Relaxed structures: SbAsTeSe2

In SbAsTeSe2, every As atom was replaced by P or Bi. Each began in the structure of SbAsTeSe2, and the atoms and the lattice relaxed within its symmetry.

SbAsTeSe2 (Cm), relaxed in r2SCAN+rVV10 (our DFT code):
{"group": "Cm", "cell": {"a": 14.208, "b": 3.98, "c": 9.957, "beta": 97.06}, "sites": [["As", "2a", 0.1196, 0.5, 0.4473], ["As", "2a", 0.3757, 0, 0.5548], ["Sb", "2a", 0.2046, 0, 0.1416], ["Sb", "2a", 0.311, 0.5, 0.8587], ["Se", "2a", 0.2324, 0, 0.6653], ["Se", "2a", 0.2708, 0.5, 0.3607], ["Se", "2a", 0.3784, 0, 0.0459], ["Se", "2a", 0.4633, 0.5, 0.6817], ["Te", "2a", 0.0265, 0, 0.2953], ["Te", "2a", 0.1177, 0.5, 0.9489]]}

SbPTeSe2 (Cm), relaxed in rVV10 (our DFT code):
{"group": "Cm", "cell": {"a": 14.036, "b": 4.005, "c": 10.183, "beta": 98.36}, "sites": [["P", "2a", 0.1175, 0.5, 0.438], ["P", "2a", 0.379, 0, 0.5653], ["Sb", "2a", 0.2019, 0, 0.1418], ["Sb", "2a", 0.3132, 0.5, 0.8616], ["Se", "2a", 0.2372, 0, 0.6616], ["Se", "2a", 0.2656, 0.5, 0.3616], ["Se", "2a", 0.3831, 0, 0.0541], ["Se", "2a", 0.4669, 0.5, 0.677], ["Te", "2a", 0.0217, 0, 0.2981], ["Te", "2a", 0.1139, 0.5, 0.9409]]}

SbPTeSe2 (Cm), relaxed in r2SCAN+rVV10 (our DFT code):
{"group": "Cm", "cell": {"a": 14.103, "b": 3.916, "c": 10.059, "beta": 96.19}, "sites": [["P", "2a", 0.1164, 0.5, 0.4318], ["P", "2a", 0.3795, 0, 0.5693], ["Sb", "2a", 0.2038, 0, 0.1442], ["Sb", "2a", 0.3118, 0.5, 0.8624], ["Se", "2a", 0.2408, 0, 0.6672], ["Se", "2a", 0.2619, 0.5, 0.3574], ["Se", "2a", 0.3796, 0, 0.0498], ["Se", "2a", 0.4633, 0.5, 0.6725], ["Te", "2a", 0.0247, 0, 0.2964], ["Te", "2a", 0.1181, 0.5, 0.9489]]}

SbBiTeSe2 (Cm), relaxed in r2SCAN+D3(BJ) (our DFT code):
{"group": "Cm", "cell": {"a": 14.858, "b": 4.14, "c": 9.889, "beta": 94.91}, "sites": [["Bi", "2a", 0.1231, 0.5, 0.4786], ["Bi", "2a", 0.3795, 0, 0.5294], ["Sb", "2a", 0.1975, 0, 0.1354], ["Sb", "2a", 0.3127, 0.5, 0.8598], ["Se", "2a", 0.2295, 0, 0.6706], ["Se", "2a", 0.2758, 0.5, 0.3468], ["Se", "2a", 0.3703, 0, 0.034], ["Se", "2a", 0.4634, 0.5, 0.6958], ["Te", "2a", 0.0278, 0, 0.2962], ["Te", "2a", 0.1204, 0.5, 0.9535]]}

SbBiTeSe2 (Cm), relaxed in rVV10 (our DFT code):
{"group": "Cm", "cell": {"a": 14.782, "b": 4.24, "c": 10.091, "beta": 96.6}, "sites": [["Bi", "2a", 0.1209, 0.5, 0.4723], ["Bi", "2a", 0.3812, 0, 0.5363], ["Sb", "2a", 0.1957, 0, 0.1336], ["Sb", "2a", 0.3145, 0.5, 0.8632], ["Se", "2a", 0.2263, 0, 0.6703], ["Se", "2a", 0.2785, 0.5, 0.3465], ["Se", "2a", 0.3749, 0, 0.0388], ["Se", "2a", 0.4693, 0.5, 0.7035], ["Te", "2a", 0.022, 0, 0.2876], ["Te", "2a", 0.1167, 0.5, 0.9481]]}

SbBiTeSe2 (Cm), relaxed in r2SCAN+rVV10 (our DFT code):
{"group": "Cm", "cell": {"a": 14.871, "b": 4.143, "c": 9.884, "beta": 94.85}, "sites": [["Bi", "2a", 0.1231, 0.5, 0.4794], ["Bi", "2a", 0.3795, 0, 0.5287], ["Sb", "2a", 0.1973, 0, 0.1355], ["Sb", "2a", 0.3129, 0.5, 0.8599], ["Se", "2a", 0.2296, 0, 0.6707], ["Se", "2a", 0.2757, 0.5, 0.3466], ["Se", "2a", 0.3704, 0, 0.0343], ["Se", "2a", 0.4635, 0.5, 0.6952], ["Te", "2a", 0.0277, 0, 0.2966], ["Te", "2a", 0.1203, 0.5, 0.9531]]}

SbBiTeSe2 (Cm), relaxed in LDA (CP2K):
{"group": "Cm", "cell": {"a": 14.29, "b": 4.125, "c": 9.782, "beta": 97.02}, "sites": [["Bi", "2a", 0.1189, 0.5, 0.4705], ["Bi", "2a", 0.3829, 0, 0.5375], ["Sb", "2a", 0.1982, 0, 0.1365], ["Sb", "2a", 0.3127, 0.5, 0.8607], ["Se", "2a", 0.2252, 0, 0.6711], ["Se", "2a", 0.2797, 0.5, 0.3461], ["Se", "2a", 0.3763, 0, 0.0399], ["Se", "2a", 0.4712, 0.5, 0.7081], ["Te", "2a", 0.0195, 0, 0.2821], ["Te", "2a", 0.1154, 0.5, 0.9476]]}

SbPTeSe2 (Cm), held on the lattice of SbAsTeSe2, relaxed in r2SCAN+D3(BJ) (our DFT code):
{"group": "Cm", "cell": {"a": 14.195, "b": 3.977, "c": 9.953, "beta": 97.11}, "sites": [["P", "2a", 0.1183, 0.5, 0.4311], ["P", "2a", 0.3788, 0, 0.5709], ["Sb", "2a", 0.2034, 0, 0.1435], ["Sb", "2a", 0.3115, 0.5, 0.863], ["Se", "2a", 0.2414, 0, 0.6667], ["Se", "2a", 0.2618, 0.5, 0.3565], ["Se", "2a", 0.3787, 0, 0.0514], ["Se", "2a", 0.461, 0.5, 0.6746], ["Te", "2a", 0.0267, 0, 0.2955], ["Te", "2a", 0.1183, 0.5, 0.9467]]}

SbPTeSe2 (Cm), held on the lattice of SbAsTeSe2, relaxed in rVV10 (our DFT code):
{"group": "Cm", "cell": {"a": 14.168, "b": 4.081, "c": 10.126, "beta": 98.45}, "sites": [["P", "2a", 0.1187, 0.5, 0.4364], ["P", "2a", 0.3782, 0, 0.567], ["Sb", "2a", 0.202, 0, 0.1414], ["Sb", "2a", 0.3129, 0.5, 0.8624], ["Se", "2a", 0.2381, 0, 0.663], ["Se", "2a", 0.2648, 0.5, 0.3598], ["Se", "2a", 0.3825, 0, 0.0533], ["Se", "2a", 0.4645, 0.5, 0.6773], ["Te", "2a", 0.0237, 0, 0.2975], ["Te", "2a", 0.1146, 0.5, 0.942]]}

SbPTeSe2 (Cm), held on the lattice of SbAsTeSe2, relaxed in r2SCAN+rVV10 (our DFT code):
{"group": "Cm", "cell": {"a": 14.21, "b": 3.981, "c": 9.953, "beta": 97.07}, "sites": [["P", "2a", 0.1181, 0.5, 0.4312], ["P", "2a", 0.3791, 0, 0.5708], ["Sb", "2a", 0.2033, 0, 0.1434], ["Sb", "2a", 0.3115, 0.5, 0.8631], ["Se", "2a", 0.2415, 0, 0.6666], ["Se", "2a", 0.2617, 0.5, 0.3564], ["Se", "2a", 0.3787, 0, 0.0516], ["Se", "2a", 0.4612, 0.5, 0.6751], ["Te", "2a", 0.0266, 0, 0.2953], ["Te", "2a", 0.1182, 0.5, 0.9466]]}
